Relaxed structures: Fd-3m ZnCr2O4(100) on P4mm BaTiO3(100)

1 cell of ZnCr2O4(100) on 2 of BaTiO3(100), with [01-1] along [011]; the film is strained by −3.2% and −3.5% in the plane and +4.1% along its normal. The learned potential PET-MAD placed the film on the substrate, for up to three pairs of terminations. DFT then relaxed up to 6 Å on each side of the interface, with the rest of the substrate held and the rest of the film rigid, and the same atoms of each slab alone.

The interface (10 Ba, 18 Cr, 66 O, 10 Ti and 9 Zn atoms), relaxed in r2SCAN+rVV10:
113
Lattice="3.9762 4.0379 0 -3.9762 4.0379 0 0 0 53.76" pbc="T T F"
O -1.995 6.006 7.011
O 1.981 6.006 7.011
Ba 0.01 0.02 7.057
Ba 0.01 4.058 7.057
O -0.008 1.98 8.922
Ti -1.972 2.074 8.904
Ti 2.004 2.074 8.904
O -1.99 3.969 8.915
O 1.986 3.969 8.915
O -0.008 6.018 8.922
Ba 0.004 0.014 10.962
Ba 0.004 4.052 10.962
O -1.99 6.01 10.952
O 1.986 6.01 10.952
O 0 1.974 12.922
Ti -1.988 2.087 12.922
Ti 1.988 2.087 12.922
O -1.988 3.953 12.922
O 1.988 3.953 12.922
O 0 6.012 12.922
Ba 0 0.013 14.91
Ba 0 4.051 14.91
O -1.988 6.012 14.91
O 1.988 6.012 14.91
O 0 1.974 16.898
Ti -1.988 2.087 16.898
Ti 1.988 2.087 16.898
O -1.988 3.953 16.898
O 1.988 3.953 16.898
O 0 6.012 16.898
Ba 0 0.013 18.887
Ba 0 4.051 18.887
O -1.988 6.012 18.887
O 1.988 6.012 18.887
O 0.034 1.973 20.877
Ti -2.05 2.1 20.882
Ti 1.936 2.103 20.862
O -1.978 3.942 20.875
O 1.999 3.944 20.867
O 0.029 6.007 20.883
Ba -0.012 0.06 22.884
Ba -0.015 4.03 22.906
O -1.991 6.01 22.859
O 1.988 5.996 22.871
Ti -2.108 2.147 24.836
Ti 2.099 2.158 24.785
O -2.026 3.901 24.764
O 2.003 3.92 24.811
O -0.007 5.981 24.839
O -0.031 1.954 24.93
O -2.159 5.775 26.708
Cr -0.001 1.739 26.78
O -1.805 1.954 26.913
Zn -1.221 4.939 28.027
O 0.018 1.557 28.788
O 2.109 3.755 28.84
Cr 2.031 5.673 28.866
O -1.991 3.606 29.142
O 0.075 5.76 29.123
Cr -0.015 7.729 29.085
Zn 1.055 2.687 30.008
O 1.989 5.723 30.92
O 0.075 7.61 30.988
Cr -1.94 3.631 31.115
Cr 0.041 5.65 31.124
O 0.007 3.702 31.281
O -1.921 5.592 31.271
Zn 2.986 4.675 32.188
O -1.895 3.692 33.117
O -0.021 5.596 33.116
Cr 0.036 3.634 33.26
Cr -1.952 5.652 33.259
O 0.092 1.673 33.403
O 1.967 3.576 33.403
Zn 1.028 6.663 34.348
O 0.069 3.546 35.285
O -1.984 5.741 35.285
Cr 0.035 1.615 35.43
Cr 2.023 3.634 35.43
O 2.057 5.565 35.576
O 0.004 7.76 35.576
Zn -0.959 4.643 36.513
O -0.021 1.558 37.458
O 2.081 3.692 37.458
Cr 2.024 5.652 37.601
Cr 0.036 7.672 37.602
O -2.009 3.576 37.744
O 0.092 5.711 37.744
Zn 1.028 2.625 38.69
O 1.992 5.741 39.627
O 0.069 7.584 39.627
Cr -1.953 3.634 39.772
Cr 0.036 5.653 39.772
O 0.004 3.722 39.918
O -1.92 5.565 39.917
Zn 3.076 4.7 40.848
O -1.899 3.702 41.796
O -0.032 5.581 41.815
Cr 0.032 3.618 41.947
Cr -1.973 5.632 41.935
O 1.998 3.553 42.001
O 0.116 1.704 42.117
Zn 0.976 6.748 43.039
Cr 2.145 3.715 43.891
O 0.181 3.61 43.951
O -1.95 5.796 44.088
O 2.031 5.599 44.236
O -0.018 7.853 44.283
Cr 0.098 1.685 44.414
Zn -0.574 4.958 45.151
O -0.31 2.112 46.231
Cr 1.943 5.883 46.191
O 0.322 5.544 46.662

The strained slab of Fd-3m ZnCr2O4(100) alone (18 Cr, 36 O and 9 Zn atoms), relaxed in r2SCAN+rVV10:
63
Lattice="3.9762 4.0379 0 -3.9762 4.0379 0 0 0 33.6" pbc="T T F"
O -2.423 5.346 6.845
O -1.6 1.855 7.268
Cr 0.119 2.162 7.372
Zn -1.282 4.954 8.226
O 2.091 3.721 9.059
Cr 2.029 5.665 9.148
O 0.026 1.604 9.197
O 0.039 5.755 9.346
Cr -0.017 7.728 9.33
O -2.015 3.604 9.439
Zn 1.1 2.748 10.364
O 1.947 5.714 11.216
O 0.035 7.611 11.238
Cr -1.973 3.625 11.395
Cr 0.011 5.654 11.393
O -0.026 3.714 11.575
O -1.941 5.587 11.568
Zn 2.97 4.678 12.473
O -1.918 3.696 13.402
O -0.043 5.6 13.401
Cr 0.014 3.638 13.546
Cr -1.975 5.656 13.544
O 0.07 1.677 13.688
O 1.945 3.58 13.688
Zn 1.006 6.667 14.633
O 0.046 3.55 15.57
O -2.007 5.745 15.57
Cr 0.013 1.619 15.715
Cr 2.001 3.638 15.715
O 2.034 5.569 15.861
O -0.018 7.764 15.861
Zn -0.981 4.647 16.798
O -0.043 1.562 17.743
O 2.059 3.696 17.744
Cr 2.002 5.656 17.886
Cr 0.014 7.676 17.887
O -2.031 3.58 18.03
O 0.07 5.715 18.029
Zn 1.006 2.629 18.975
O 1.97 5.745 19.912
O 0.046 7.588 19.912
Cr -1.975 3.638 20.057
Cr 0.013 5.657 20.057
O -0.018 3.726 20.203
O -1.942 5.569 20.203
Zn 3.054 4.704 21.133
O -1.921 3.706 22.081
O -0.054 5.585 22.1
Cr 0.01 3.622 22.233
Cr -1.996 5.636 22.22
O 1.976 3.557 22.286
O 0.094 1.708 22.402
Zn 0.954 6.752 23.324
O 0.159 3.614 24.236
Cr 2.123 3.719 24.176
O -1.973 5.8 24.373
O 2.009 5.603 24.522
O -0.04 7.856 24.568
Cr 0.075 1.689 24.699
Zn -0.596 4.962 25.436
O -0.332 2.116 26.516
Cr 1.921 5.887 26.477
O 0.3 5.548 26.947

The interface (10 Ba, 18 Cr, 66 O, 10 Ti and 9 Zn atoms), relaxed in r2SCAN+rVV10:
113
Lattice="3.9762 4.0379 0 -3.9762 4.0379 0 0 0 53.76" pbc="T T F"
Ba 0.01 0.02 7.22
Ba 0.01 4.058 7.22
O -1.995 6.006 7.175
O 1.981 6.006 7.175
O -0.008 1.98 9.086
Ti -1.972 2.074 9.068
Ti 2.004 2.074 9.068
O -1.99 3.969 9.078
O 1.986 3.969 9.078
O -0.008 6.018 9.086
Ba 0.004 0.014 11.126
Ba 0.004 4.052 11.126
O -1.99 6.01 11.115
O 1.986 6.01 11.115
O 0 1.974 13.086
Ti -1.988 2.087 13.086
Ti 1.988 2.087 13.086
O -1.988 3.953 13.086
O 1.988 3.953 13.086
O 0 6.012 13.086
Ba 0 0.013 15.074
Ba 0 4.051 15.074
O -1.988 6.012 15.074
O 1.988 6.012 15.074
O 0 1.974 17.062
Ti -1.988 2.087 17.062
Ti 1.988 2.087 17.062
O -1.988 3.953 17.062
O 1.988 3.953 17.062
O 0 6.012 17.062
Ba 0 0.013 19.05
Ba 0 4.051 19.05
O -1.988 6.012 19.05
O 1.988 6.012 19.05
O 0.022 1.968 21.029
Ti 1.919 2.079 21.033
O -1.983 3.947 20.994
O 0.039 6.005 21.049
Ti -2.035 2.11 21.052
O 2 3.934 21.087
Ba 3.949 4.013 23.036
Ba -0.031 4.086 23.01
O -2.016 5.878 23.003
O -1.952 2.101 23.079
O 1.908 3.9 24.756
Ti 1.855 2.165 24.946
O 0.019 1.786 25.028
O 0.021 6.045 24.959
Ti -1.866 2.091 25.102
O -1.555 3.904 25.473
Cr -0.235 5.073 26.572
O 1.625 5.346 26.781
O -1.793 6.118 26.894
Zn 2.484 3.934 27.764
O -0.421 4.872 28.601
O -2.37 3.172 28.71
Cr -2.373 5.083 28.773
O -0.384 1.018 28.943
Cr -0.521 2.988 28.952
O 1.464 2.975 29.1
Zn 0.615 6.025 29.831
O -2.457 5.033 30.771
O -0.42 2.861 30.856
Cr -0.439 0.9 30.966
Cr 1.547 2.949 31.01
O 1.576 4.908 31.142
O -0.467 7.031 31.136
Zn -1.466 3.978 32.054
O -0.498 0.864 32.984
O 1.604 2.998 32.985
Cr 1.547 4.958 33.127
Cr -0.441 6.978 33.128
O -2.486 2.882 33.271
O -0.385 5.016 33.271
Zn 0.551 1.931 34.216
O 1.515 5.047 35.153
O -0.409 6.89 35.153
Cr -2.43 2.94 35.298
Cr -0.441 4.959 35.298
O -0.473 3.028 35.444
O -2.397 4.871 35.444
Zn 2.54 3.949 36.381
O -2.372 2.998 37.327
O -0.498 4.902 37.326
Cr -0.441 2.94 37.47
Cr -2.43 4.958 37.469
O -0.385 0.979 37.612
O 1.49 2.882 37.612
Zn 0.551 5.969 38.558
O -0.409 2.852 39.495
O -2.461 5.047 39.495
Cr -0.442 0.921 39.64
Cr 1.546 2.94 39.64
O 1.579 4.871 39.785
O -0.473 7.066 39.786
Zn -1.386 3.996 40.718
O -0.509 0.854 41.671
O 1.602 3.004 41.669
Cr 1.527 4.925 41.812
Cr -0.421 6.968 41.798
O -2.419 2.832 41.89
O -0.363 5.038 41.985
Zn 0.452 2.037 42.895
O -0.284 6.98 43.741
Cr -2.301 2.966 43.804
O -2.449 4.873 44.044
O 1.501 5.087 44.047
O -0.482 3.165 44.224
Cr -0.463 5.102 44.212
Zn 2.742 3.933 45.173
Cr 1.158 1.406 45.873
O -1.16 6.03 45.939
O -0.341 0.885 46.496

The strained slab of Fd-3m ZnCr2O4(100) alone (18 Cr, 36 O and 9 Zn atoms), relaxed in r2SCAN+rVV10:
63
Lattice="3.9762 4.0379 0 -3.9762 4.0379 0 0 0 33.6" pbc="T T F"
O 1.389 4.952 6.908
O -1.66 5.872 7.384
Cr 0.128 5.816 7.704
Zn 2.392 3.862 8.027
O -2.429 3.043 8.935
Cr -2.369 5.069 9.109
O -0.419 1.01 9.287
Cr -0.525 2.966 9.309
O -0.422 4.925 9.303
O 1.431 2.935 9.498
Zn 0.691 6.116 10.414
O -0.483 2.847 11.225
O -2.515 4.986 11.18
Cr -0.468 0.893 11.36
Cr 1.498 2.91 11.411
O 1.561 4.871 11.58
O -0.518 7.037 11.573
Zn -1.489 3.98 12.469
O -0.523 0.853 13.401
O 1.579 2.987 13.402
Cr 1.522 4.948 13.544
Cr -0.466 6.967 13.546
O -2.511 2.872 13.688
O -0.409 5.006 13.688
Zn 0.526 1.92 14.633
O 1.49 5.036 15.57
O -0.434 6.88 15.57
Cr -2.455 2.93 15.715
Cr -0.466 4.949 15.715
O -0.498 3.018 15.861
O -2.422 4.861 15.861
Zn 2.515 3.939 16.798
O -2.397 2.987 17.744
O -0.523 4.891 17.743
Cr -0.466 2.929 17.887
Cr -2.454 4.948 17.886
O -0.41 0.968 18.029
O 1.465 2.872 18.03
Zn 0.526 5.958 18.975
O -0.434 2.842 19.912
O -2.486 5.036 19.912
Cr -0.466 0.911 20.057
Cr 1.522 2.93 20.057
O 1.555 4.861 20.203
O -0.498 7.056 20.203
Zn -1.411 3.986 21.135
O -0.533 0.843 22.088
O 1.577 2.994 22.086
Cr 1.502 4.914 22.229
Cr -0.446 6.958 22.215
O -2.444 2.822 22.307
O -0.388 5.028 22.402
Zn 0.427 2.026 23.312
Cr -2.326 2.956 24.221
O -0.309 6.969 24.158
O -2.473 4.863 24.462
O 1.476 5.076 24.464
O -0.507 3.155 24.641
Cr -0.488 5.092 24.629
Zn 2.717 3.922 25.59
Cr 1.133 1.395 26.29
O -1.185 6.02 26.357
O -0.366 0.875 26.913

The interface (10 Ba, 18 Cr, 66 O, 10 Ti and 9 Zn atoms), relaxed in r2SCAN+rVV10:
113
Lattice="3.9762 4.0379 0 -3.9762 4.0379 0 0 0 53.76" pbc="T T F"
O 0.096 1.929 6.883
O -1.941 3.887 6.905
O 2.035 3.887 6.905
O 0.096 5.967 6.883
Ti -2.064 2.096 7.015
Ti 1.912 2.096 7.015
Ba -0.019 4.047 8.816
Ba 3.957 4.047 8.816
O -1.966 6.004 8.895
O 2.011 6.004 8.895
O 0.048 1.962 10.883
Ti -2.057 2.101 10.9
Ti 1.919 2.101 10.9
O -1.969 3.935 10.885
O 2.007 3.935 10.885
O 0.048 6 10.883
Ba 0 0.013 12.868
Ba 0 4.051 12.868
O -1.988 6.012 12.868
O 1.988 6.012 12.868
O 0 1.974 14.856
Ti -1.988 2.087 14.856
Ti 1.988 2.087 14.856
O -1.988 3.953 14.856
O 1.988 3.953 14.856
O 0 6.012 14.856
Ba 0 0.013 16.845
Ba 0 4.051 16.845
O -1.988 6.012 16.845
O 1.988 6.012 16.845
O 0 1.974 18.833
Ti -1.988 2.087 18.833
Ti 1.988 2.087 18.833
O -1.988 3.953 18.833
O 1.988 3.953 18.833
O 0 6.012 18.833
Ba -0.01 4.038 20.822
Ba 3.966 4.032 20.82
O -1.98 6.007 20.846
O 1.982 5.993 20.779
O 0.036 1.95 22.798
Ti 1.94 2.038 22.754
Ti -2.026 2.057 22.896
O 1.987 3.904 22.859
O -1.993 3.971 22.857
O -0.019 5.997 22.867
O 2.05 5.959 24.681
Ba -0.022 4.011 24.819
Ba -0.027 8.035 24.822
O 1.881 1.916 24.956
O -0.161 6.06 26.732
Cr -1.985 6.056 26.796
O 0.291 2.516 27.127
Zn 0.748 5.561 28.234
O -3.753 4.227 28.935
O -1.857 6.063 28.881
Cr 0.155 2.137 29.02
O -1.82 2.215 29.275
O 0.104 4.103 29.323
Cr -1.894 4.179 29.25
Zn 3.124 3.183 30.133
O 0.092 2.161 31.08
O -1.825 4.05 31.151
Cr -1.856 2.091 31.279
Cr 0.138 4.112 31.276
O 2.09 4.178 31.431
O 0.153 6.079 31.417
Zn 1.088 1.118 32.348
O -1.915 2.035 33.271
O 0.187 4.169 33.272
Cr 2.119 4.111 33.415
Cr 0.13 6.13 33.414
O -3.903 4.053 33.558
O -1.801 6.188 33.558
Zn -0.866 3.102 34.503
O 2.151 4.023 35.44
O 0.098 6.218 35.44
Cr -3.847 4.111 35.585
Cr -1.858 6.13 35.585
O 0.163 2.005 35.731
O -1.89 4.199 35.731
Zn 1.124 5.12 36.668
O -3.789 4.169 37.614
O -1.915 6.073 37.613
Cr 0.13 2.092 37.756
Cr -1.858 4.111 37.757
O -1.801 2.15 37.899
O 0.073 4.053 37.9
Zn -0.866 7.14 38.845
O 0.098 2.18 39.782
O -1.825 4.023 39.782
Cr -1.858 2.092 39.927
Cr 0.13 4.111 39.927
O 2.086 4.199 40.073
O 0.163 6.043 40.072
Zn -2.794 5.177 41.003
O -1.926 2.02 41.97
O 0.183 4.179 41.951
Cr 2.114 4.095 42.103
Cr 0.109 6.109 42.09
O -3.872 4.03 42.156
O -1.778 6.219 42.272
Zn -0.918 3.188 43.194
Cr -3.725 4.192 44.046
O 2.263 4.087 44.106
O 0.132 6.273 44.243
O 0.138 2.038 44.392
O -1.911 4.292 44.438
Cr -1.796 6.2 44.569
Zn 1.508 5.435 45.306
Cr 0.05 2.322 46.346
O 1.772 2.59 46.386
O -1.572 1.984 46.817
